Relaxed structures from a DFT study of an O vacancy near the interface of monoclinic HfO2(001) on amorphous SiO2

They can include metastable forms and reference structures, such as a clean host or a free molecule. Learned potentials proposed many of the starting structures, and made any amorphous part.

A periodic cell (Hf100O355Si78, charge -1, net moment 1 μB), relaxed in HSE06:
533
Lattice="11.5873 11.5557 0 -11.3424 11.5557 0 0 0 26.6217" pbc="T T T"
O -0.964 1.833 0.112
O 0.527 4.085 0.059
O 2.876 8.649 0.093
O -3.525 8.84 0.104
O 7.939 8.837 0.11
O -8.008 11.33 0.096
O 3.457 11.332 0.096
O -0.843 13.39 0.108
O 0.648 15.643 0.057
O 2.997 20.207 0.09
O 1.177 6.74 0.212
O 1.302 18.296 0.216
O -5.181 15.717 0.318
O 6.283 15.716 0.311
O -1.831 5.303 0.523
O 0.588 9.313 0.512
O -8.562 13.861 0.515
O 2.902 13.863 0.512
O -1.711 16.859 0.526
O 0.709 20.868 0.518
O -3.885 11.822 0.618
O 7.58 11.822 0.615
Hf -5.775 11.413 0.685
Hf 5.691 11.414 0.687
O -6.013 7.03 0.753
O 5.45 7.031 0.761
Hf 3.543 6.791 0.96
Hf -1.467 9.022 0.976
Hf 3.667 18.347 0.952
Hf -1.346 20.575 0.984
Hf 0.785 2.238 1.232
Hf 0.906 13.795 1.228
Hf -3.706 4.492 1.255
Hf -3.585 16.051 1.265
Hf 9.245 12.35 1.413
Hf -2.221 12.354 1.413
Hf -6.612 14.757 1.402
Hf 4.851 14.758 1.395
Hf 0.129 5.592 1.592
Hf -9.059 10.104 1.558
Hf 2.407 10.106 1.558
Hf 0.246 17.15 1.594
Hf -4.646 7.998 1.679
Hf 6.816 8 1.688
O 3.621 4.911 1.765
O -10.145 11.877 1.782
O 1.318 11.878 1.776
O -3.03 14.248 1.821
O 8.437 14.247 1.815
O 3.739 16.468 1.757
O -5.61 9.74 1.887
O 5.857 9.744 1.895
O -0.838 7.358 2.003
O -0.718 18.914 2.012
O -1.341 10.697 2.394
O 10.127 10.695 2.4
O -5.873 13.008 2.364
O 5.59 13.008 2.357
O 0.908 3.781 2.548
O -3.723 6.173 2.464
O 1.027 15.339 2.545
O -3.603 17.732 2.472
O -8.182 8.361 2.566
O 3.285 8.364 2.568
O -0.642 1.75 2.743
O -2.849 8.674 2.718
O 8.613 8.674 2.725
O -0.523 13.307 2.737
O 1.68 6.275 2.82
O -7.609 10.967 2.786
O 3.854 10.966 2.791
O -5.04 15.579 2.836
O 6.426 15.577 2.827
O 1.795 17.831 2.825
O -1.14 5.122 3.229
O -7.798 14.416 3.23
O 3.668 14.418 3.224
O -1.023 16.678 3.231
O 1.246 9.745 3.265
O -3.201 12.12 3.284
O 8.262 12.117 3.28
O 1.37 21.299 3.271
O -5.58 7.587 3.487
O 5.882 7.588 3.495
Hf 2.623 4.627 3.706
Hf -1.97 6.977 3.715
Hf -6.63 9.355 3.75
Hf -11.128 11.563 3.66
Hf 0.337 11.565 3.656
Hf -4.196 13.854 3.701
Hf 7.271 13.853 3.694
Hf 2.742 16.181 3.7
Hf -1.858 18.532 3.727
Hf 4.837 9.359 3.761
Hf -7.373 12.616 4.037
Hf 4.094 12.618 4.036
Hf 1.772 7.94 4.135
Hf -2.801 10.306 4.102
Hf 8.662 10.306 4.11
Hf 1.886 19.493 4.138
Hf -0.603 3.36 4.166
Hf -5.147 5.695 4.181
Hf -0.489 14.916 4.164
Hf -5.031 17.254 4.195
O -9.405 12.349 4.413
O 2.057 12.36 4.401
O -2.606 3.041 4.511
O 4.319 5.393 4.491
O -4.812 10.033 4.459
O 6.654 10.031 4.47
O -2.49 14.603 4.514
O 4.445 16.953 4.476
O -0.238 7.566 4.562
O -0.12 19.117 4.572
O -0.923 10.568 5.039
O 10.545 10.565 5.045
O -5.482 12.879 5.037
O 5.982 12.893 5.028
O 1.312 3.645 5.105
O -3.243 5.942 5.117
O 1.425 15.206 5.098
O -3.131 17.497 5.127
O -7.824 8.26 5.156
O 3.642 8.262 5.161
O -0.307 1.477 5.338
O -7.086 10.728 5.35
O -0.191 13.033 5.33
O 2.066 6.088 5.415
O -2.507 8.395 5.372
O 4.385 10.733 5.36
O -4.739 15.342 5.393
O 6.736 15.351 5.384
O 2.192 17.64 5.414
O -2.391 19.951 5.381
O 1.363 8.983 5.905
O -3.19 11.309 5.919
O 8.281 11.316 5.918
O -7.747 13.608 5.901
O 3.716 13.614 5.895
O 1.482 20.532 5.919
O -0.962 4.388 5.958
O -5.506 6.605 6.045
O -0.847 15.947 5.958
O 5.948 6.605 6.059
Hf 1.596 1.744 6.293
Hf -0.605 8.626 6.345
Hf -5.184 10.967 6.299
Hf 6.288 10.952 6.321
Hf 1.715 13.303 6.282
Hf -2.977 4.061 6.353
Hf 3.921 6.368 6.398
Hf -2.866 15.629 6.359
Hf 4.053 17.921 6.375
Hf -0.497 20.178 6.352
Hf -8.361 9.659 6.748
Hf -1.446 11.988 6.71
Hf 10.027 11.982 6.713
Hf -6.028 14.317 6.73
Hf 5.443 14.317 6.71
Hf 0.783 5.072 6.801
Hf -3.759 7.354 6.795
Hf 3.105 9.663 6.757
Hf 0.894 16.628 6.793
Hf -3.672 18.931 6.835
O -9.326 11.449 7.044
O 2.125 11.454 7.017
O -4.745 9.13 7.103
O 6.722 9.149 7.132
O -2.379 13.801 7.132
O 9.094 13.798 7.138
O 4.493 16.101 7.133
O 4.371 4.54 7.152
O -0.151 6.859 7.231
O -0.024 18.418 7.242
O -0.605 10.289 7.633
O 6.331 12.619 7.649
O -0.466 21.84 7.641
O 1.647 3.352 7.716
O -5.138 12.608 7.659
O 1.774 14.916 7.706
O -2.895 5.657 7.767
O -7.462 7.962 7.763
O 3.984 7.974 7.767
O -2.771 17.217 7.781
O 0.103 1.287 7.949
O -6.679 10.519 7.932
O 0.214 12.857 7.935
O 2.452 5.913 8.04
O -2.107 8.194 8.033
O 4.789 10.536 7.956
O -4.323 15.184 7.998
O 7.145 15.182 7.989
O 2.574 17.475 8.037
O -1.985 19.751 8.042
O 1.956 9.318 8.472
O -2.523 11.642 8.515
O 8.938 11.637 8.503
O -7.073 13.981 8.537
O 4.407 14.004 8.518
O 2.13 20.854 8.505
O -0.311 4.704 8.617
O -0.187 16.264 8.616
O -4.797 7.035 8.675
O 6.661 7.037 8.704
Hf -5.795 8.807 8.94
Hf -10.382 11.108 8.877
Hf 1.078 11.124 8.859
Hf -3.435 13.433 8.905
Hf 8.02 13.419 8.902
Hf 3.322 4.216 8.99
Hf 5.614 8.837 9.046
Hf 3.448 15.768 8.969
Hf -1.219 6.516 9.075
Hf -1.116 18.068 9.075
Hf -6.643 12.154 9.288
Hf 4.802 12.164 9.274
Hf 0.155 2.891 9.377
Hf -4.36 5.205 9.433
Hf -2.085 9.835 9.355
Hf 9.358 9.845 9.364
Hf 0.282 14.449 9.371
Hf 2.526 7.609 9.464
Hf -4.252 16.774 9.453
Hf 2.613 19.108 9.456
O 2.798 11.892 9.603
O -4.071 9.533 9.729
O 7.371 9.557 9.739
O -8.637 11.799 9.67
O -1.833 2.43 9.867
O 0.532 7.099 9.915
O -1.704 13.996 9.865
O -6.239 16.406 9.874
O 5.222 16.454 9.854
O 0.657 18.647 9.926
O -0.21 10.14 10.192
O 6.68 12.371 10.249
O -0.085 21.671 10.197
O 2.016 3.16 10.308
O -4.758 12.394 10.253
O 2.138 14.754 10.295
O -2.5 5.371 10.395
O 4.459 7.613 10.387
O -7.036 7.739 10.387
O -2.373 16.923 10.407
O 0.461 0.979 10.544
O -6.323 10.225 10.514
O 0.575 12.555 10.546
O -4 14.833 10.538
O 7.454 14.833 10.523
O 2.831 5.568 10.647
O 2.965 17.161 10.635
O -1.768 7.909 10.729
O -1.643 19.449 10.733
O 4.43 13.22 11.041
O 2.116 8.794 11.103
O -2.493 10.948 11.136
O 8.976 10.962 11.111
O -7.026 13.168 11.072
O 2.235 20.383 11.107
O -0.215 3.86 11.253
O -0.089 15.424 11.254
O -4.742 6.119 11.508
Hf -9.026 12.755 11.525
Hf 2.445 12.76 11.509
O -4.612 17.652 11.532
Hf -2.251 3.616 11.582
Hf 4.714 5.91 11.641
Hf 7.058 10.391 11.634
Hf -4.398 10.45 11.602
Hf -2.123 15.173 11.584
Hf 4.842 17.472 11.622
Hf 0.147 8.234 11.701
Hf 0.236 19.795 11.709
Hf 3.956 9.453 11.768
Hf -0.701 11.517 11.829
Hf 10.747 11.519 11.824
Hf -5.212 13.749 11.797
Hf 6.247 13.729 11.784
Hf -7.609 9.459 11.896
Hf 1.559 4.58 12.038
Hf 1.677 16.146 12.02
O 3.065 11.12 12.225
O -8.438 11.131 12.35
Hf -3.038 7.027 12.374
O -3.932 8.753 12.374
Hf -2.915 18.555 12.401
O 7.634 8.757 12.459
O -6.327 15.387 12.513
O 5.144 15.418 12.482
O 1.465 6.851 12.583
O 1.591 18.418 12.571
O -0.436 9.821 12.7
O -0.325 21.382 12.709
O -1.7 13.185 12.804
O 9.758 13.193 12.797
O 2.664 14.449 12.832
O 2.54 2.871 12.85
O 4.04 7.664 12.935
O -4.139 12.216 12.881
O 7.318 12.216 12.878
O -7.456 7.698 12.996
O 5.438 10.518 13.037
O -3.722 14.613 13.044
O 7.736 14.615 13.028
O -2.123 4.936 13.083
O -6.004 10.489 13.089
O 0.838 12.199 13.143
O -1.974 16.47 13.1
O -0.976 7.054 13.172
O -10.653 12.193 13.15
O -0.846 18.603 13.185
O 3.282 5.368 13.286
O 3.417 16.934 13.269
Si -7.35 14.641 13.549
Si 4.118 14.674 13.522
Si 2.747 6.883 13.564
O -6.568 13.133 13.608
Si -3.09 13.246 13.643
O 4.9 13.161 13.572
Si 8.364 13.247 13.633
Si 2.845 18.424 13.585
O 0.462 4.753 13.655
O 0.615 16.319 13.659
Si -0.881 5.566 13.93
Si -0.739 17.114 13.943
Si -6.311 11.59 14.235
Si 5.146 11.614 14.198
O 1.612 9.839 14.264
O 1.725 21.356 14.267
O -3.386 6.922 14.361
O -3.256 18.427 14.388
Si -10.644 11.259 14.457
Si 0.829 11.284 14.463
O 2.349 7.426 15.041
O 3.903 11.088 15.038
O 4.012 15.055 15.046
O -7.538 11.028 15.081
O -0.677 11.012 15.053
O 10.785 10.992 15.061
O -7.464 15.039 15.067
O 2.434 18.944 15.064
O -3.146 13.222 15.268
O 8.31 13.225 15.258
O -5.209 11.791 15.389
O 6.242 11.796 15.363
O -1.062 5.364 15.534
Si 1.644 8.806 15.517
O -0.914 16.912 15.546
Si 1.74 20.334 15.534
O -2.477 9.087 15.565
O 8.97 9.07 15.574
O -9.834 11.939 15.71
O 1.621 11.967 15.726
Si -3.228 7.647 15.768
Si -3.107 19.178 15.782
O 0.101 8.641 15.954
Si -1.088 9.757 16.004
O 0.196 20.175 15.959
Si -0.985 21.299 16.01
Si -4.454 12.93 16.229
Si 7 12.927 16.213
Si -8.571 11.106 16.298
Si 2.902 11.136 16.283
O 6.778 7.83 16.428
O -4.684 7.86 16.416
O -5.344 14.283 16.437
O 6.112 14.281 16.43
Si -6.74 15.122 16.49
Si 4.723 15.129 16.476
O -9.013 9.579 16.68
O 2.482 9.604 16.665
O 4.77 5.143 16.776
O 4.891 16.706 16.766
O -2.44 6.866 16.983
O -2.308 18.409 16.997
Si -1.213 5.825 17.069
Si -1.077 17.374 17.08
O -1.208 10.306 17.504
O 10.246 10.299 17.507
O -7.806 14.513 17.528
O 3.649 14.528 17.512
O 0.147 6.545 17.57
O -7.944 11.865 17.566
O 3.542 11.885 17.551
O 0.28 18.097 17.582
O -6.883 7.697 17.651
O 4.575 7.695 17.654
O -4.137 12.325 17.695
O 7.321 12.316 17.675
Si -5.376 8.309 17.783
Si 6.084 8.301 17.786
Si 4.198 6.137 17.923
O -5.15 9.895 17.884
O 6.316 9.886 17.874
Si 4.327 17.695 17.921
O 2.619 5.986 18.119
O 2.75 17.544 18.135
O -1.446 4.659 18.216
O -1.309 16.206 18.224
Si -8.268 13.233 18.373
Si 3.202 13.245 18.364
O 1.501 1.705 18.7
Si -4.426 11.077 18.714
Si 7.034 11.074 18.701
O 1.63 13.259 18.698
Si 1.199 6.355 18.769
Si 1.329 17.91 18.784
Si -1.39 10.578 19.067
Si 10.068 10.576 19.07
O -4.807 7.686 19.182
O 6.648 7.685 19.189
O 5.108 17.204 19.246
O 4.969 5.652 19.256
O -2.987 10.684 19.362
O 8.471 10.687 19.361
O -0.595 11.926 19.443
O 10.866 11.923 19.444
O 1.327 7.703 19.63
O 1.452 19.262 19.64
Si -0.753 4.367 19.684
O 0.655 5.167 19.72
O -7.369 13.264 19.697
O 4.103 13.28 19.687
Si -0.623 15.92 19.694
O 0.783 16.724 19.736
Si 0.387 1.459 19.851
O -0.708 9.383 19.928
O -5.498 11.387 19.88
O 5.96 11.39 19.863
Si 0.517 13.013 19.851
O -0.592 20.937 19.93
O -0.445 2.823 19.999
Si -5.322 6.425 20.048
O -0.311 14.378 20.01
Si 6.133 6.423 20.054
O -4.084 5.446 20.319
O -3.97 16.997 20.32
Si 0.734 8.908 20.497
O -9.641 10.113 20.459
O 1.832 10.109 20.453
Si 0.851 20.465 20.503
Si -6.518 12.333 20.691
Si 4.95 12.341 20.678
O -1.672 4.855 20.925
O -1.554 16.408 20.927
O -10.153 12.544 21.2
O 1.318 12.54 21.198
O -6.007 6.821 21.471
O 5.456 6.82 21.48
O 3.813 11.538 21.546
O -5.514 13.273 21.521
O 5.959 13.275 21.51
Si -3.138 5.011 21.552
Si -9.262 11.227 21.587
Si 2.211 11.223 21.581
O -7.657 11.532 21.557
Si -3.02 16.565 21.551
O -6.121 15.753 21.995
O 5.347 15.754 21.987
O 0.559 8.471 22.051
O -3.598 15.148 22.15
O 7.87 15.151 22.149
O 0.674 20.029 22.056
Si -5.099 14.558 22.38
Si 6.369 14.558 22.373
Si 5.03 5.703 22.57
Si 5.154 17.259 22.562
O -3.17 6.195 22.679
O -3.053 17.749 22.679
O -9.746 10.6 23.022
O 1.731 10.595 23.017
O 3.539 5.831 23.112
O 3.664 17.386 23.104
Si 0.754 9.327 23.408
Si 0.869 20.884 23.413
O -5.461 5.846 23.844
O -0.681 9.816 23.94
O -5.284 14.032 23.908
O 6.178 14.03 23.9
O -5.34 17.402 23.851
O -0.566 21.369 23.946
Si -4.068 6.615 23.981
Si -3.946 18.17 23.983
O -4.347 8.176 24.247
O 7.119 8.176 24.249
O -1.204 12.254 24.333
O 10.26 12.253 24.338
O -0.226 2.98 24.425
O 1.708 4.671 24.368
O -0.103 14.538 24.423
O 1.83 16.231 24.364
O -3.177 10.409 24.489
O 8.283 10.411 24.497
Si 3.215 5.177 24.568
O 1.336 8.407 24.599
O -7.811 12.993 24.595
O 3.652 12.992 24.591
Si 3.338 16.734 24.561
O 1.453 19.963 24.601
O -0.752 5.496 24.761
Si -1.651 10.763 24.798
Si 9.81 10.763 24.805
O -0.631 17.053 24.762
Si -6.535 13.992 24.908
Si 4.928 13.991 24.902
O -7.199 15.451 24.93
O 4.265 15.451 24.923
Si 0.332 4.354 25.073
Si 0.455 15.912 25.072
Si -0.366 1.607 25.216
Si -0.244 13.164 25.213
O -3.313 6.033 25.292
Si -4.186 9.418 25.293
Si 7.277 9.415 25.299
O -3.19 17.589 25.292
O 3.443 6.219 25.718
O -5.513 10.207 25.713
O 5.948 10.201 25.719
O -10.208 12.627 25.676
O 1.256 12.629 25.674
O 3.566 17.778 25.71
Si -1.778 6.215 25.776
Si -1.656 17.77 25.778
O -1.321 7.72 26.007
Si -8.574 12.656 25.988
Si 2.89 12.656 25.986
O -1.196 19.274 26.014
Si 1.379 8.22 26.198
Si 1.499 19.775 26.2
O -1.489 10.759 26.412
O 9.975 10.758 26.419
O -6.132 13.394 26.376
O 5.332 13.394 26.371
